Relaxed structures from a DFT study of benzaldehyde adsorbed on bare Ru(0001)

They can include metastable forms and reference structures, such as a clean host or a free molecule. Learned potentials proposed many of the starting structures, and made any amorphous part.

A slab (C7H6ORu64), relaxed in r2SCAN+rVV10 with the first 32 atoms held:
78
Lattice="10.788 0 0 -5.394 9.3427 0 0 0 27" pbc="T T F"
Ru 0 1.557 5
Ru 2.697 1.557 5
Ru 5.394 1.557 5
Ru 8.091 1.557 5
Ru -1.349 3.893 5
Ru 1.349 3.893 5
Ru 4.045 3.893 5
Ru 6.743 3.893 5
Ru -2.697 6.229 5
Ru 0 6.229 5
Ru 2.697 6.229 5
Ru 5.394 6.229 5
Ru -4.045 8.564 5
Ru -1.349 8.564 5
Ru 1.349 8.564 5
Ru 4.045 8.564 5
Ru 1.349 0.779 7.126
Ru 4.045 0.779 7.126
Ru 6.743 0.779 7.126
Ru 9.44 0.779 7.126
Ru 0 3.114 7.126
Ru 2.697 3.114 7.126
Ru 5.394 3.114 7.126
Ru 8.091 3.114 7.126
Ru -1.349 5.45 7.126
Ru 1.349 5.45 7.126
Ru 4.045 5.45 7.126
Ru 6.743 5.45 7.126
Ru -2.697 7.786 7.126
Ru 0 7.786 7.126
Ru 2.697 7.786 7.126
Ru 5.394 7.786 7.126
Ru 2.703 1.555 9.248
Ru 1.353 3.888 9.242
Ru 4.05 3.885 9.246
Ru 6.754 3.882 9.242
Ru -2.692 6.216 9.228
Ru 0.003 6.228 9.243
Ru 5.402 6.196 9.224
Ru -4.028 8.565 9.216
Ru -1.332 8.563 9.239
Ru 4.049 8.56 9.239
Ru 8.105 1.544 9.285
Ru 0.013 1.554 9.255
Ru 5.403 1.554 9.256
Ru -1.346 3.892 9.251
Ru 2.707 6.221 9.256
Ru 1.362 8.562 9.263
Ru 1.297 0.798 11.323
Ru 4.083 0.82 11.283
Ru 6.723 0.775 11.301
Ru 9.495 0.79 11.344
Ru 0.013 3.146 11.288
Ru 2.697 3.121 11.295
Ru 5.38 3.093 11.29
Ru 8.079 3.087 11.293
Ru -1.356 5.448 11.344
Ru 1.369 5.446 11.291
Ru 4.002 5.42 11.286
Ru -2.663 7.846 11.294
Ru 0.041 7.81 11.306
Ru 2.679 7.763 11.288
Ru 5.375 7.765 11.257
Ru 6.727 5.403 11.391
O 0.208 0.305 13.155
C 5.487 8.303 13.332
C -1.672 7.085 13.402
C -4.139 7.442 13.394
C -2.796 7.976 13.419
C 7.611 5.14 13.523
C -1.818 5.656 13.471
C 6.48 5.997 13.511
H -0.7 7.509 13.664
H -2.659 8.997 13.759
H 7.477 4.121 13.875
H 5.525 5.628 13.874
H 4.596 7.983 13.875
H -1.038 5.087 13.965

A slab (C7H6ORu64), relaxed in rev-vdW-DF2 with the first 32 atoms held:
78
Lattice="10.8452 0 0 -5.4226 9.3922 0 0 0 27.1431" pbc="T T F"
Ru 0 1.565 5.026
Ru 2.711 1.565 5.026
Ru 5.423 1.565 5.026
Ru 8.134 1.565 5.026
Ru -1.356 3.914 5.026
Ru 1.356 3.914 5.026
Ru 4.066 3.914 5.026
Ru 6.779 3.914 5.026
Ru -2.711 6.262 5.026
Ru 0 6.262 5.026
Ru 2.711 6.262 5.026
Ru 5.423 6.262 5.026
Ru -4.066 8.609 5.026
Ru -1.356 8.609 5.026
Ru 1.356 8.609 5.026
Ru 4.066 8.609 5.026
Ru 1.356 0.783 7.164
Ru 4.066 0.783 7.164
Ru 6.779 0.783 7.164
Ru 9.49 0.783 7.164
Ru 0 3.131 7.164
Ru 2.711 3.131 7.164
Ru 5.423 3.131 7.164
Ru 8.134 3.131 7.164
Ru -1.356 5.479 7.164
Ru 1.356 5.479 7.164
Ru 4.066 5.479 7.164
Ru 6.779 5.479 7.164
Ru -2.711 7.827 7.164
Ru 0 7.827 7.164
Ru 2.711 7.827 7.164
Ru 5.423 7.827 7.164
Ru 0.012 1.564 9.302
Ru 2.715 1.564 9.297
Ru 5.429 1.563 9.303
Ru 8.147 1.553 9.332
Ru -1.354 3.913 9.298
Ru 1.359 3.909 9.289
Ru 4.07 3.906 9.293
Ru 6.789 3.903 9.29
Ru 5.429 6.231 9.273
Ru -2.707 6.25 9.277
Ru 0.002 6.261 9.29
Ru 2.72 6.255 9.302
Ru -4.05 8.61 9.266
Ru -1.341 8.608 9.287
Ru 1.368 8.607 9.309
Ru 4.069 8.606 9.288
Ru 4.101 0.824 11.344
Ru 0.012 3.164 11.349
Ru 4.022 5.45 11.347
Ru 2.692 7.806 11.349
Ru 5.403 7.807 11.319
Ru 1.306 0.803 11.385
Ru 6.759 0.779 11.362
Ru 9.539 0.798 11.402
Ru 2.71 3.138 11.356
Ru 5.407 3.112 11.352
Ru 8.122 3.103 11.354
Ru 6.761 5.435 11.448
Ru -1.364 5.476 11.403
Ru 1.374 5.474 11.352
Ru -2.678 7.886 11.356
Ru 0.04 7.851 11.364
O 0.225 0.314 13.225
C 5.528 8.353 13.4
C -1.834 5.688 13.537
C -1.681 7.121 13.475
C -4.154 7.486 13.456
C -2.806 8.018 13.49
C 7.648 5.172 13.589
C 6.516 6.037 13.575
H -0.702 7.543 13.745
H -2.667 9.045 13.838
H 7.511 4.148 13.948
H 5.555 5.671 13.947
H -1.049 5.11 14.033
H 4.631 8.038 13.954

A slab (C7H6ORu64), relaxed in vdW-DF2 with the first 32 atoms held:
78
Lattice="11.1785 0 0 -5.5893 9.6809 0 0 0 27.9774" pbc="T T F"
Ru 0 1.613 5.181
Ru 2.795 1.613 5.181
Ru 5.589 1.613 5.181
Ru 8.384 1.613 5.181
Ru -1.398 4.034 5.181
Ru 1.398 4.034 5.181
Ru 4.191 4.034 5.181
Ru 6.987 4.034 5.181
Ru -2.795 6.455 5.181
Ru 0 6.455 5.181
Ru 2.795 6.455 5.181
Ru 5.589 6.455 5.181
Ru -4.191 8.874 5.181
Ru -1.398 8.874 5.181
Ru 1.398 8.874 5.181
Ru 4.191 8.874 5.181
Ru 1.398 0.807 7.384
Ru 4.191 0.807 7.384
Ru 6.987 0.807 7.384
Ru 9.782 0.807 7.384
Ru 0 3.227 7.384
Ru 2.795 3.227 7.384
Ru 5.589 3.227 7.384
Ru 8.384 3.227 7.384
Ru -1.398 5.647 7.384
Ru 1.398 5.647 7.384
Ru 4.191 5.647 7.384
Ru 6.987 5.647 7.384
Ru -2.795 8.068 7.384
Ru 0 8.068 7.384
Ru 2.795 8.068 7.384
Ru 5.589 8.068 7.384
Ru 0.02 1.611 9.589
Ru 2.784 1.613 9.582
Ru 5.591 1.615 9.581
Ru 8.383 1.608 9.599
Ru -1.394 4.043 9.592
Ru 1.402 4.031 9.571
Ru 4.196 4.026 9.576
Ru 6.994 4.029 9.574
Ru -2.792 6.44 9.569
Ru -0.003 6.449 9.579
Ru 2.8 6.449 9.582
Ru 5.591 6.439 9.575
Ru -4.178 8.879 9.572
Ru -1.382 8.873 9.569
Ru 1.411 8.871 9.585
Ru 4.204 8.867 9.577
Ru 4.224 0.844 11.681
Ru 6.96 0.8 11.7
Ru 9.757 0.842 11.688
Ru 0.012 3.247 11.695
Ru 2.798 3.241 11.705
Ru 5.572 3.207 11.693
Ru 8.375 3.185 11.685
Ru 1.413 5.64 11.699
Ru 4.136 5.619 11.694
Ru -2.742 8.105 11.681
Ru 0.067 8.091 11.688
Ru 2.788 8.051 11.693
Ru 5.575 8.072 11.709
Ru 1.34 0.818 11.779
Ru -1.398 5.633 11.78
Ru 6.953 5.601 11.793
O 0.763 0.289 13.788
C 6.033 8.657 13.904
C -4.094 7.658 13.964
C -2.704 8.065 13.958
C 7.828 5.286 14.13
C -1.955 5.691 14.103
C 6.784 6.237 14.08
C -1.667 7.08 14.077
H -2.484 9.085 14.248
H -0.663 7.416 14.313
H 7.598 4.268 14.419
H 5.782 5.946 14.37
H 5.097 8.435 14.422
H -1.209 4.999 14.471
